Relaxed structures from a DFT study of the reaction B-N + H2 → B-H + H-N of one molecule with one B-N bond in amorphous SiBCN with 8% H (modelled as Si28B24N54C8H10)

They can include metastable forms, forms that only their symmetry keeps from distorting, and reference structures, such as a clean host or a free molecule. Many lattices were held, and may come from another functional. Learned potentials proposed many of the starting structures, and made any amorphous part.

A cell of the film with the gas or its products, at a minimum along the reaction's path (24 B, 8 C, 12 H, 54 N and 28 Si atoms), relaxed in r2SCAN+rVV10:
126
Lattice="10.8446 0.0363 -0.2325 0.0377 11.1321 0.0623 -0.2344 0.0622 10.9848" pbc="T T T"
N 6.239 0.446 0.053
N 4.552 4.076 0.089
H 8.745 0.953 0.173
N 8.008 6.829 0.151
B 2.174 7.224 0.253
N 4.062 1.265 0.369
Si 3.365 2.823 0.354
N 8.363 1.817 0.549
C 7.318 4.047 0.536
N 3.596 7.665 0.485
H 10.376 3.6 0.678
H 0.178 7.703 0.741
B 5.783 4.56 0.842
N 1.133 8.029 0.893
H 0.013 4.129 1.008
C 1.275 11.075 1.002
B 6.214 9.009 1.282
Si 5.231 0.363 1.437
N 5.73 5.724 1.727
Si 7.26 6.681 1.668
N 5.071 9.791 1.737
Si 1.19 9.447 1.92
N 2.598 2.603 1.975
B 8.069 4.258 1.992
Si 1.533 1.271 2.073
Si 3.916 8.506 2.063
Si 7.752 1.637 2.164
N 6.96 8.268 2.271
N 8.217 5.603 2.549
N 8.577 0.232 2.58
N 6.089 1.182 2.639
H 2.716 5.148 2.765
N 2.646 9.33 2.806
N 8.358 3.133 2.884
N 10.808 9.663 2.865
H 8.019 10.602 2.953
Si 10.11 0.072 3.235
N 3.504 4.717 3.249
Si 4.867 5.726 3.219
N 0.335 1.437 3.279
N 4.373 7.367 3.337
Si 3.263 3.062 3.57
B 6.708 8.316 3.706
Si 7.649 5.748 4.149
Si 5.339 0.88 4.215
B 2.802 9.951 4.167
B 0.632 2.291 4.443
N 6.026 5.095 4.411
C 3.618 0.098 4.451
N 4.693 2.552 4.467
N 7.399 7.381 4.519
N 5.697 9.025 4.501
Si 8.75 3.298 4.599
B 4.623 8.081 4.602
N 2.024 2.603 4.718
Si 0.059 9.218 4.824
N 8.889 4.994 5.012
H 10.42 6.969 4.959
C 9.996 10.841 5.052
N 10.391 2.707 5.204
N 10.088 7.892 5.219
N 7.284 2.797 5.332
Si 5.765 3.641 5.311
C 1.813 9.087 5.276
N 6.715 11.099 5.277
H 6.979 7.407 5.449
B 6.076 9.835 5.621
Si 2.768 1.282 5.722
H 2.622 4.035 5.673
N 3.951 7.868 5.838
Si 8.393 10.819 5.848
B 2.502 7.849 5.995
H 7.342 2.144 6.1
N 2.886 4.861 6.215
B 9.083 7.939 6.22
N 1.386 0.353 6.295
Si 10.55 0.95 6.334
B 8.918 5.305 6.413
B 2.017 10.144 6.386
N 8.465 9.214 6.605
N 5.084 3.792 6.95
B 1.839 5.56 6.928
N 8.733 6.651 6.927
N 8.833 0.893 6.973
Si 10.672 3.546 6.965
N 5.885 9.377 7.041
N 9.094 4.098 7.237
B 3.886 4.611 7.221
N 2.116 6.983 7.172
Si 4.334 8.757 7.282
N 3.093 9.952 7.324
H 5.693 0.593 7.532
C 3.39 1.787 7.506
B 4.894 2.427 7.471
N 6.037 1.547 7.639
N 0.884 4.774 7.755
N 0.285 2.069 7.886
Si 7.411 9.279 7.907
Si 7.685 1.273 8.227
B 8.173 6.623 8.248
B 3.177 6.754 8.196
Si 3.28 0.099 8.315
B 8.347 4.017 8.468
Si 1.815 2.05 8.644
C 3.475 5.247 8.668
N 4.037 7.819 8.675
N 7.957 5.337 8.919
N 7.699 7.87 8.863
N 7.494 10.713 8.918
N 7.992 2.77 9.19
N 1.899 0.424 9.344
Si 1.831 4.816 9.314
N 4.62 10.958 9.368
B 4.4 5.049 9.919
N 1.97 3.178 9.989
Si 6.164 10.425 9.952
N 5.466 6.024 10.06
B 7.308 7.913 10.246
Si 4.687 7.604 10.256
B 4.717 0.751 10.389
Si 7.104 5.526 10.352
N 1.428 6.098 10.467
B 1.508 0.169 10.605
H 0.41 6.108 10.576
B 7.688 2.881 10.661
C 6.111 8.774 10.714

A cell of the film with the gas or its products, at a minimum along the reaction's path (24 B, 8 C, 12 H, 54 N and 28 Si atoms), relaxed in r2SCAN+rVV10:
126
Lattice="10.8446 0.0363 -0.2325 0.0377 11.1321 0.0623 -0.2344 0.0622 10.9848" pbc="T T T"
H 9.481 3.611 -0.126
N 6.287 0.476 0.055
H 8.013 0.968 0.087
N 4.566 4.096 0.097
N 8.02 6.837 0.15
B 2.19 7.239 0.264
N 4.105 1.298 0.372
Si 3.384 2.85 0.359
N 3.612 7.689 0.486
N 8.49 1.738 0.566
C 7.323 4.056 0.59
H 9.467 1.448 0.684
H 0.193 7.727 0.733
B 5.808 4.532 0.871
N 1.147 8.049 0.898
C 1.283 11.104 1.009
B 6.23 9.025 1.28
Si 5.252 0.385 1.437
N 5.738 5.73 1.735
Si 7.263 6.685 1.662
N 5.089 9.819 1.731
Si 1.203 9.466 1.923
N 2.628 2.619 1.986
B 8.086 4.309 2
Si 1.582 1.275 2.102
Si 3.932 8.528 2.061
Si 7.752 1.682 2.244
N 6.962 8.277 2.269
N 6.1 1.214 2.642
N 8.241 5.645 2.565
N 8.581 0.277 2.651
H 2.735 5.163 2.765
N 2.663 9.356 2.804
N 8.414 3.167 2.881
N -0.022 9.649 3.105
H 8.021 10.661 3.053
Si 4.883 5.748 3.224
Si 10.136 0.091 3.265
N 0.357 1.456 3.284
N 3.517 4.741 3.265
N 4.384 7.39 3.339
Si 3.286 3.087 3.582
B 6.717 8.339 3.705
Si 5.352 0.903 4.231
Si 7.668 5.786 4.159
B 2.818 9.97 4.169
C 3.629 0.124 4.449
B 0.653 2.316 4.45
N 6.045 5.124 4.421
N 4.717 2.575 4.477
N 7.413 7.418 4.528
N 5.705 9.053 4.498
Si 8.787 3.338 4.609
B 4.636 8.102 4.603
N 2.046 2.622 4.724
Si 0.081 9.231 4.835
N 8.918 5.032 5.006
H 10.435 6.983 4.966
C 10.026 10.85 5.072
N 10.418 2.734 5.205
N 10.109 7.908 5.229
N 7.311 2.824 5.318
Si 5.789 3.67 5.321
C 1.837 9.108 5.281
N 6.735 11.116 5.273
H 6.998 7.45 5.459
B 6.094 9.853 5.622
Si 2.783 1.306 5.733
H 2.647 4.058 5.683
N 3.972 7.885 5.843
Si 8.415 10.836 5.858
B 2.523 7.867 6.001
H 7.373 2.162 6.08
N 2.908 4.884 6.225
B 9.104 7.958 6.232
N 1.406 0.372 6.306
Si 10.568 0.968 6.349
B 8.946 5.337 6.409
B 2.042 10.164 6.393
N 8.488 9.235 6.614
B 1.859 5.58 6.94
N 8.749 6.673 6.934
N 8.848 0.914 6.968
Si 10.695 3.57 6.971
N 5.104 3.816 6.958
N 5.909 9.394 7.041
N 9.122 4.129 7.215
B 3.907 4.636 7.234
N 2.133 7.005 7.178
Si 4.358 8.773 7.286
N 3.123 9.977 7.328
H 5.716 0.609 7.505
C 3.407 1.811 7.513
B 4.914 2.448 7.471
N 6.054 1.564 7.615
N 0.908 4.793 7.766
N 0.304 2.089 7.889
Si 7.435 9.298 7.917
Si 7.704 1.323 8.227
B 3.193 6.776 8.205
Si 3.301 0.124 8.321
B 8.183 6.63 8.256
B 8.374 4.018 8.444
Si 1.831 2.073 8.651
C 3.488 5.271 8.681
N 4.053 7.842 8.68
N 7.966 5.338 8.916
N 7.715 7.884 8.866
N 7.511 10.74 8.92
N 8.061 2.775 9.152
Si 1.847 4.836 9.33
N 1.919 0.444 9.353
N 4.646 11.001 9.379
B 4.418 5.073 9.931
Si 6.18 10.439 9.946
N 1.982 3.194 10
N 5.488 6.041 10.057
B 7.323 7.921 10.248
Si 4.709 7.611 10.258
B 4.76 0.802 10.384
Si 7.121 5.512 10.366
N 1.447 6.098 10.502
B 1.523 0.193 10.611
B 8.161 3.1 10.704
H 0.438 6.056 10.675
C 6.128 8.792 10.714

A cell of the film after the reaction (24 B, 8 C, 12 H, 54 N and 28 Si atoms), relaxed in r2SCAN+rVV10:
126
Lattice="10.8446 0.0363 -0.2325 0.0377 11.1321 0.0623 -0.2344 0.0622 10.9848" pbc="T T T"
H 9.476 3.617 -0.131
N 6.291 0.481 0.056
H 8.081 0.945 0.083
N 4.564 4.096 0.097
N 8.019 6.836 0.15
B 2.189 7.238 0.263
N 4.105 1.299 0.372
Si 3.383 2.85 0.36
N 3.611 7.689 0.486
N 8.504 1.739 0.568
C 7.32 4.054 0.589
H 9.49 1.494 0.713
H 0.192 7.724 0.733
B 5.806 4.531 0.871
N 1.146 8.048 0.898
C 1.29 11.102 1.011
B 6.229 9.025 1.28
Si 5.252 0.385 1.435
N 5.737 5.729 1.735
Si 7.262 6.684 1.662
N 5.089 9.819 1.73
Si 1.203 9.463 1.922
N 2.629 2.619 1.987
B 8.083 4.308 1.999
Si 1.593 1.267 2.112
Si 3.932 8.527 2.061
Si 7.748 1.678 2.24
N 6.96 8.276 2.269
N 8.577 0.275 2.65
N 6.097 1.213 2.643
N 8.239 5.643 2.565
H 2.73 5.169 2.776
N 2.661 9.352 2.805
N 8.411 3.164 2.879
N -0.022 9.649 3.104
H 8.017 10.664 3.065
Si 4.882 5.748 3.223
Si 10.134 0.09 3.262
N 0.357 1.455 3.283
N 3.515 4.743 3.268
N 4.384 7.39 3.339
Si 3.284 3.089 3.582
B 6.715 8.338 3.704
Si 5.349 0.903 4.23
Si 7.667 5.785 4.158
B 2.815 9.968 4.167
C 3.623 0.126 4.443
B 0.651 2.315 4.448
N 6.044 5.124 4.421
N 4.714 2.575 4.477
N 7.412 7.417 4.528
N 5.704 9.052 4.498
Si 8.784 3.336 4.608
B 4.636 8.102 4.603
N 2.043 2.623 4.723
Si 0.08 9.231 4.834
N 8.916 5.03 5.005
H 10.435 6.983 4.965
C 10.024 10.85 5.07
N 10.415 2.732 5.204
N 10.108 7.908 5.228
N 7.309 2.823 5.317
Si 5.788 3.67 5.32
C 1.836 9.108 5.281
N 6.734 11.116 5.273
H 6.997 7.449 5.459
B 6.094 9.852 5.622
Si 2.781 1.307 5.733
H 2.646 4.059 5.683
N 3.971 7.885 5.843
Si 8.415 10.835 5.858
B 2.522 7.867 6
H 7.369 2.16 6.079
N 2.907 4.884 6.225
B 9.103 7.957 6.232
N 1.405 0.372 6.305
Si 10.566 0.968 6.347
B 8.945 5.335 6.408
B 2.041 10.165 6.393
N 8.488 9.234 6.615
B 1.858 5.58 6.939
N 8.749 6.672 6.933
N 8.847 0.914 6.967
Si 10.694 3.57 6.971
N 5.103 3.816 6.957
N 5.909 9.394 7.041
N 9.121 4.128 7.215
B 3.906 4.636 7.233
N 2.132 7.005 7.178
Si 4.358 8.773 7.286
N 3.124 9.978 7.327
H 5.715 0.609 7.504
C 3.407 1.81 7.512
B 4.913 2.448 7.47
N 6.054 1.564 7.614
N 0.907 4.793 7.765
N 0.304 2.089 7.889
Si 7.434 9.298 7.917
Si 7.703 1.323 8.226
B 3.192 6.777 8.204
Si 3.302 0.125 8.322
B 8.182 6.629 8.255
B 8.372 4.018 8.443
Si 1.83 2.072 8.651
C 3.487 5.271 8.681
N 4.052 7.843 8.68
N 7.965 5.338 8.916
N 7.715 7.884 8.866
N 7.512 10.741 8.92
N 8.06 2.774 9.152
Si 1.846 4.836 9.329
N 1.921 0.444 9.354
N 4.649 11.004 9.379
B 4.417 5.073 9.931
Si 6.182 10.442 9.948
N 1.981 3.194 10
N 5.487 6.042 10.056
B 7.323 7.921 10.248
Si 4.709 7.613 10.258
B 4.763 0.806 10.385
Si 7.12 5.511 10.365
N 1.446 6.097 10.502
B 1.528 0.192 10.614
B 8.159 3.1 10.701
H 0.437 6.056 10.675
C 6.128 8.794 10.714

A cell of the film with the gas or its products, at a minimum along the reaction's path (24 B, 8 C, 12 H, 54 N and 28 Si atoms), relaxed in r2SCAN+rVV10:
126
Lattice="11.104 -0.0794 -0.009 -0.0814 11.1302 0.3757 -0.0096 0.3697 10.8631" pbc="T T T"
Si 5.899 3.832 0.349
N 5.565 5.487 0.328
N 10.856 7.189 0.286
C 2.442 7.538 0.506
N 3.802 10.148 0.538
N 9.041 8.948 0.584
N 10.741 3.313 0.785
N 2.228 4.779 0.818
B 8.078 7.824 0.752
N 10.9 10.325 1.177
H 5.431 5.83 1.287
B 2.161 6.143 1.293
Si 5.694 8.339 1.293
B 9.426 10.154 1.317
C 2.096 1.723 1.41
Si 3.874 2.252 1.426
Si 1.275 3.407 1.465
B 4.778 10.808 1.451
Si 2.888 9.008 1.626
N 8.907 0.031 1.804
Si 10.648 6.455 1.837
N 7.112 7.496 1.833
N 4.575 0.793 1.902
C 5.968 10.008 1.944
N 6.082 3.355 1.956
B 9.917 3.625 1.959
N 9.523 5.003 2.205
N 1.222 6.354 2.417
B 0.426 9.955 2.384
C 4.268 8.204 2.524
N 1.871 10.022 2.64
N 3.854 3.365 2.796
B 5.019 4.202 2.753
Si 2.038 0.54 2.868
N 9.87 7.491 2.857
Si 7.32 10.726 2.909
B 6.932 2.808 2.997
N 9.869 2.618 3.138
B 4.996 9.431 3.136
B 8.429 5.066 3.246
N 5.201 5.465 3.207
Si 9.986 0.114 3.296
N 1.112 3.393 3.283
B 0.142 2.319 3.368
B 9.534 8.778 3.389
N 0.431 0.963 3.511
N 10.604 9.682 3.505
Si 4.874 0.678 3.632
C 6.724 1.228 3.616
N 7.777 3.818 3.63
Si 7.28 7.458 3.625
Si 4.411 6.816 3.75
B 1.455 6.563 3.824
C 8.094 9.075 3.912
Si 2.72 2.95 3.991
B 9.794 6.604 4.004
N 3.151 1.211 4.106
N 8.389 6.18 4.2
N 4.856 10.096 4.433
N 2.795 6.558 4.546
N 8.887 0.112 4.649
Si 9.077 3.124 4.608
N 5.822 7.548 4.59
C 0.112 6.377 4.666
B 7.789 1.122 4.77
H 5.938 4.077 5.027
Si 0.596 4.585 5.195
B 8.073 9.959 5.157
N 2.283 3.897 5.367
Si 5.609 8.946 5.566
N 8.105 2.185 5.69
N 10.21 3.818 5.705
N 5.919 3.581 5.927
Si 2.836 5.44 5.889
N 7.056 9.728 6.145
H 0.746 9.196 6.17
B 7.295 3.198 6.34
Si 0.106 6.937 6.476
N 4.307 5.379 6.71
N 1.179 5.544 6.799
B 5.043 4.082 6.914
H 8.879 6.708 6.893
N 4.762 8.291 6.898
N 0.688 8.531 6.943
H 7.034 10.235 7.026
N 9.745 6.249 7.183
Si 9.621 4.507 7.252
N 7.957 4.015 7.393
H 4.095 8.886 7.393
Si 4.854 6.733 7.661
H 4.55 1.02 7.883
B 1.014 4.846 8.13
N 5.319 3.53 8.251
N 10.849 4.126 8.488
N 6.287 6.205 8.508
Si 6.755 4.487 8.578
Si 1.138 8.949 8.592
H 7.357 0.474 8.82
N 4.238 1.253 8.828
N 2.235 5.085 8.852
B 2.407 6.509 8.896
N 3.689 7.055 8.883
N 2.778 9.645 9.034
B 4.632 2.608 9.199
N 1.213 7.322 9.176
H 8.493 7.535 9.632
N 10.985 9.611 9.627
H 7.322 10.958 9.571
H 9.33 1.415 9.703
N 10.347 1.495 9.693
Si 10.973 3.109 9.943
Si 3.138 11.107 9.913
N 1.746 0.657 9.958
Si 3.685 8.367 9.995
N 1.565 3.056 10.116
N 7.242 3.969 10.141
Si 6.292 6.932 10.11
Si 2.769 4.282 10.24
N 5.371 8.403 10.446
Si 0.092 11.25 10.412
H 8.061 4.448 10.527
N 7.93 7.336 10.458
C 4.336 3.316 10.609
B 1.089 7.591 10.594
B 10.262 8.811 10.707
B 1.847 1.82 10.805

A cell of the film after the reaction (24 B, 8 C, 12 H, 54 N and 28 Si atoms), relaxed in r2SCAN+rVV10:
126
Lattice="11.104 -0.0794 -0.009 -0.0814 11.1302 0.3757 -0.0096 0.3697 10.8631" pbc="T T T"
N 10.863 7.18 0.245
Si 5.937 3.829 0.327
N 5.583 5.479 0.311
C 2.438 7.514 0.463
N 9.055 8.935 0.572
B 8.117 7.797 0.749
N 10.803 3.287 0.775
N 2.267 4.759 0.794
B 5.619 0.221 1.044
B 2.173 6.125 1.243
N 10.921 10.303 1.151
H 5.44 5.829 1.265
Si 5.773 8.352 1.28
B 9.454 10.127 1.314
C 2.181 1.717 1.384
Si 3.947 2.284 1.415
Si 1.333 3.393 1.456
Si 2.906 8.97 1.566
N 8.968 -0.002 1.831
Si 10.671 6.435 1.794
N 7.156 7.492 1.84
N 4.711 0.854 1.901
N 6.119 3.362 1.944
B 9.964 3.605 1.941
C 6.052 10.031 1.972
N 9.546 4.98 2.166
B 0.478 9.947 2.341
N 1.242 6.33 2.376
C 4.322 8.253 2.473
N 1.935 10.04 2.553
B 5.064 4.228 2.739
Si 2.088 0.542 2.835
N 3.887 3.408 2.782
N 9.903 7.465 2.831
B 6.965 2.787 2.985
Si 7.42 10.661 2.979
N 9.918 2.61 3.128
B 5.029 9.493 3.098
B 8.458 5.037 3.214
N 5.254 5.496 3.178
Si 10.055 0.074 3.302
N 1.161 3.37 3.261
B 0.189 2.303 3.35
B 9.61 8.744 3.392
N 0.483 0.947 3.486
N 10.688 9.648 3.493
Si 4.896 0.671 3.64
C 6.767 1.202 3.629
N 7.816 3.79 3.612
Si 7.319 7.435 3.627
Si 4.446 6.843 3.709
B 1.479 6.538 3.782
Si 2.766 2.963 3.972
B 9.824 6.563 3.969
C 8.177 9.027 3.951
N 3.192 1.222 4.077
N 8.42 6.145 4.174
N 4.847 10.096 4.423
N 2.825 6.561 4.499
Si 9.119 3.107 4.596
C 0.137 6.332 4.625
N 5.851 7.566 4.564
B 7.835 1.11 4.774
H 5.989 4.112 5.005
N 8.857 11.222 5.024
Si 0.632 4.571 5.199
B 8.124 9.936 5.178
N 2.324 3.904 5.35
Si 5.617 8.954 5.546
N 8.143 2.176 5.687
N 10.252 3.786 5.703
N 5.957 3.609 5.899
Si 2.87 5.457 5.86
H 0.679 9.171 6.087
N 7.067 9.739 6.129
B 7.327 3.199 6.323
Si 0.095 6.911 6.427
N 4.331 5.402 6.699
N 1.204 5.549 6.776
B 5.073 4.104 6.884
H 8.879 6.666 6.873
N 4.773 8.305 6.878
N 0.591 8.519 6.867
H 7.021 10.267 6.997
N 9.752 6.215 7.149
Si 9.653 4.479 7.245
H 4.057 8.88 7.331
N 7.985 4.002 7.382
H 4.479 1.104 7.743
Si 4.864 6.76 7.668
B 1.053 4.87 8.119
N 5.338 3.532 8.217
N 10.893 4.13 8.479
N 6.307 6.208 8.493
Si 1.079 8.939 8.497
Si 6.776 4.491 8.557
N 4.16 1.284 8.697
N 2.275 5.119 8.841
N 2.669 9.664 8.797
B 2.441 6.554 8.884
N 3.712 7.126 8.89
B 4.627 2.615 9.144
N 1.208 7.33 9.122
H 8.544 7.472 9.647
N 10.957 9.607 9.584
H 9.345 1.444 9.66
N 10.364 1.498 9.671
Si 3.031 11.106 9.662
Si 11.024 3.101 9.924
N 1.744 0.636 9.961
Si 3.705 8.495 10.002
N 1.62 3.037 10.076
N 7.277 3.979 10.117
Si 6.323 6.923 10.102
Si 2.808 4.286 10.211
N 5.435 8.396 10.436
Si 0.082 11.236 10.385
H 8.089 4.479 10.495
N 7.973 7.286 10.47
B 1.092 7.589 10.541
C 4.377 3.311 10.572
B 10.261 8.802 10.671
H 5.935 1.04 10.841
B 1.9 1.811 10.782
N 3.716 10.206 11.016
H 4.685 10.475 11.173

A cell of the film with the gas or its products, at a minimum along the reaction's path (24 B, 8 C, 12 H, 54 N and 28 Si atoms), relaxed in r2SCAN+rVV10:
126
Lattice="11.104 -0.0794 -0.009 -0.0814 11.1302 0.3757 -0.0096 0.3697 10.8631" pbc="T T T"
Si 5.912 3.875 0.333
N 5.548 5.523 0.304
N 10.883 7.185 0.273
C 2.47 7.553 0.497
N 3.841 10.164 0.531
H 8.169 2.334 0.634
N 9.071 8.938 0.573
B 8.105 7.819 0.745
N 10.8 3.336 0.781
N 2.271 4.791 0.811
H 8.512 1.794 1.027
N 10.943 10.294 1.193
H 5.368 5.872 1.252
B 2.193 6.155 1.282
Si 5.727 8.349 1.282
B 9.471 10.12 1.328
C 2.135 1.738 1.406
Si 3.917 2.268 1.419
B 4.82 10.821 1.443
Si 1.32 3.426 1.474
Si 2.926 9.023 1.616
Si 10.674 6.453 1.824
N 7.141 7.503 1.829
N 4.618 0.808 1.891
N 6.1 3.378 1.938
B 9.948 3.629 1.943
C 6.008 10.015 1.936
N 9.545 5.008 2.183
N 8.884 11.104 2.219
N 1.249 6.359 2.404
B 0.473 9.941 2.405
C 4.302 8.215 2.513
N 1.919 10.032 2.644
B 5.047 4.218 2.744
N 3.885 3.377 2.794
N 9.894 7.489 2.846
Si 2.076 0.552 2.863
Si 7.358 10.707 2.924
B 6.963 2.816 2.967
N 9.906 2.631 3.128
B 5.029 9.441 3.123
B 8.454 5.068 3.224
N 5.228 5.481 3.198
Si 10.038 0.077 3.329
N 1.146 3.395 3.287
B 0.172 2.32 3.361
B 9.578 8.767 3.406
N 0.465 0.965 3.511
N 10.666 9.653 3.543
Si 4.913 0.69 3.62
C 6.768 1.231 3.598
N 7.805 3.821 3.606
Si 7.307 7.456 3.624
Si 4.437 6.829 3.743
B 1.479 6.569 3.812
C 8.135 9.063 3.933
Si 2.757 2.957 3.992
B 9.819 6.598 3.993
N 3.191 1.221 4.101
N 8.415 6.174 4.189
N 4.888 10.108 4.418
N 2.818 6.569 4.534
Si 9.106 3.134 4.591
N 5.848 7.558 4.588
N 8.921 0.108 4.665
C 0.139 6.377 4.654
B 7.826 1.13 4.761
H 5.96 4.085 5.007
Si 0.625 4.585 5.184
B 8.101 9.957 5.171
N 2.315 3.904 5.365
Si 5.628 8.96 5.556
N 8.132 2.198 5.676
N 10.237 3.823 5.696
N 5.94 3.593 5.909
Si 2.858 5.453 5.879
N 7.071 9.739 6.147
H 0.769 9.203 6.159
B 7.319 3.213 6.322
Si 0.132 6.943 6.466
N 4.332 5.4 6.691
N 1.204 5.552 6.791
B 5.065 4.101 6.894
H 8.906 6.714 6.888
N 4.76 8.315 6.875
N 0.712 8.54 6.934
H 7.035 10.263 7.018
Si 9.648 4.513 7.243
N 9.772 6.255 7.174
N 7.976 4.038 7.371
H 4.093 8.911 7.37
Si 4.867 6.761 7.639
H 4.557 1.044 7.862
B 1.041 4.854 8.122
N 5.338 3.559 8.235
N 10.878 4.128 8.481
Si 6.769 4.535 8.543
N 6.307 6.248 8.475
Si 1.165 8.962 8.583
N 4.268 1.271 8.815
N 2.261 5.098 8.845
B 2.432 6.522 8.886
N 3.713 7.072 8.87
N 2.806 9.662 9.025
B 4.663 2.629 9.184
N 1.241 7.336 9.167
H 8.513 7.529 9.627
N 11.015 9.617 9.625
H 9.367 1.422 9.721
N 10.384 1.495 9.719
Si 11.014 3.116 9.944
Si 3.171 11.122 9.907
N 1.778 0.659 9.968
Si 3.711 8.384 9.983
N 1.607 3.058 10.097
N 7.255 4.077 10.114
Si 6.305 6.954 10.089
Si 2.8 4.292 10.229
N 5.398 8.428 10.432
Si 0.128 11.245 10.431
H 8.054 4.598 10.489
N 7.948 7.33 10.452
C 4.37 3.33 10.597
B 1.118 7.601 10.585
B 10.289 8.806 10.695
B 1.883 1.832 10.803

A cell of the film with the gas or its products, at a minimum along the reaction's path (24 B, 8 C, 12 H, 54 N and 28 Si atoms), relaxed in r2SCAN+rVV10:
126
Lattice="11.104 -0.0794 -0.009 -0.0814 11.1302 0.3757 -0.0096 0.3697 10.8631" pbc="T T T"
N 10.895 7.233 0.323
Si 5.939 3.878 0.387
N 5.603 5.534 0.364
C 2.482 7.582 0.544
N 9.081 8.992 0.622
N 3.841 10.194 0.576
N 10.781 3.36 0.823
B 8.118 7.869 0.789
N 2.269 4.824 0.856
N 10.94 10.368 1.216
H 5.467 5.876 1.323
B 2.2 6.188 1.331
Si 5.733 8.384 1.329
C 2.135 1.767 1.447
B 9.466 10.197 1.356
Si 3.914 2.297 1.463
Si 1.315 3.452 1.502
B 4.817 10.853 1.488
Si 2.928 9.053 1.663
N 8.947 0.076 1.843
N 4.615 0.838 1.939
Si 10.687 6.499 1.875
N 7.151 7.541 1.87
N 6.121 3.4 1.994
B 9.957 3.67 1.998
C 6.008 10.053 1.979
N 9.562 5.048 2.243
B 0.466 9.999 2.423
N 1.261 6.398 2.454
C 4.308 8.249 2.56
N 1.911 10.066 2.679
N 3.894 3.409 2.834
B 5.058 4.247 2.791
Si 2.077 0.584 2.906
N 9.909 7.536 2.895
Si 7.36 10.77 2.946
B 6.972 2.852 3.034
N 9.909 2.663 3.176
N 5.24 5.509 3.243
B 5.036 9.476 3.172
Si 10.025 0.158 3.335
N 1.152 3.437 3.32
B 8.467 5.11 3.283
B 0.182 2.363 3.406
B 9.573 8.822 3.427
N 0.47 1.008 3.549
N 10.643 9.726 3.544
Si 4.913 0.723 3.669
C 6.764 1.272 3.653
N 7.816 3.862 3.668
Si 7.319 7.503 3.662
Si 4.45 6.861 3.786
B 1.493 6.607 3.862
C 8.133 9.12 3.949
Si 2.759 2.995 4.028
B 9.833 6.648 4.042
N 3.191 1.256 4.143
N 8.428 6.224 4.238
N 4.895 10.14 4.468
Si 9.116 3.169 4.646
N 2.834 6.602 4.583
N 5.861 7.592 4.627
N 8.926 0.155 4.688
C 0.151 6.421 4.704
B 7.828 1.166 4.807
H 5.977 4.122 5.065
Si 0.635 4.63 5.235
B 8.111 10.003 5.194
N 2.322 3.942 5.404
Si 5.647 8.99 5.602
N 8.144 2.23 5.727
N 10.248 3.862 5.744
Si 2.875 5.484 5.926
N 5.958 3.626 5.964
H 0.784 9.24 6.208
N 7.094 9.77 6.181
B 7.334 3.243 6.378
Si 0.145 6.981 6.514
N 4.346 5.424 6.747
N 1.217 5.589 6.837
H 8.918 6.752 6.932
N 4.799 8.335 6.934
B 5.083 4.127 6.952
N 0.726 8.576 6.982
H 7.07 10.274 7.064
N 9.784 6.293 7.221
Si 9.66 4.551 7.291
N 7.996 4.06 7.43
H 4.131 8.93 7.429
Si 4.893 6.778 7.699
H 4.597 1.063 7.924
B 1.054 4.891 8.168
N 5.358 3.575 8.289
H 7.679 0.605 8.439
N 10.889 4.171 8.527
N 6.326 6.25 8.545
Si 6.794 4.533 8.616
Si 1.177 8.994 8.63
N 4.282 1.296 8.867
N 2.274 5.13 8.89
B 2.446 6.554 8.933
N 3.729 7.1 8.921
N 2.817 9.69 9.072
B 4.673 2.653 9.236
N 1.252 7.367 9.214
H 7.306 11.259 9.315
N 10.385 1.541 9.741
H 8.533 7.579 9.67
N 11.025 9.656 9.666
H 9.369 1.466 9.79
N 1.785 0.703 9.993
Si 11.014 3.155 9.982
Si 3.725 8.413 10.033
Si 3.177 11.152 9.95
Si 6.331 6.978 10.147
N 1.605 3.102 10.155
N 7.282 4.018 10.179
Si 2.81 4.328 10.277
N 7.97 7.38 10.496
N 5.411 8.45 10.481
Si 0.131 11.294 10.452
C 4.377 3.361 10.647
H 8.1 4.5 10.565
B 1.129 7.636 10.632
B 10.301 8.856 10.745
B 1.886 1.865 10.842
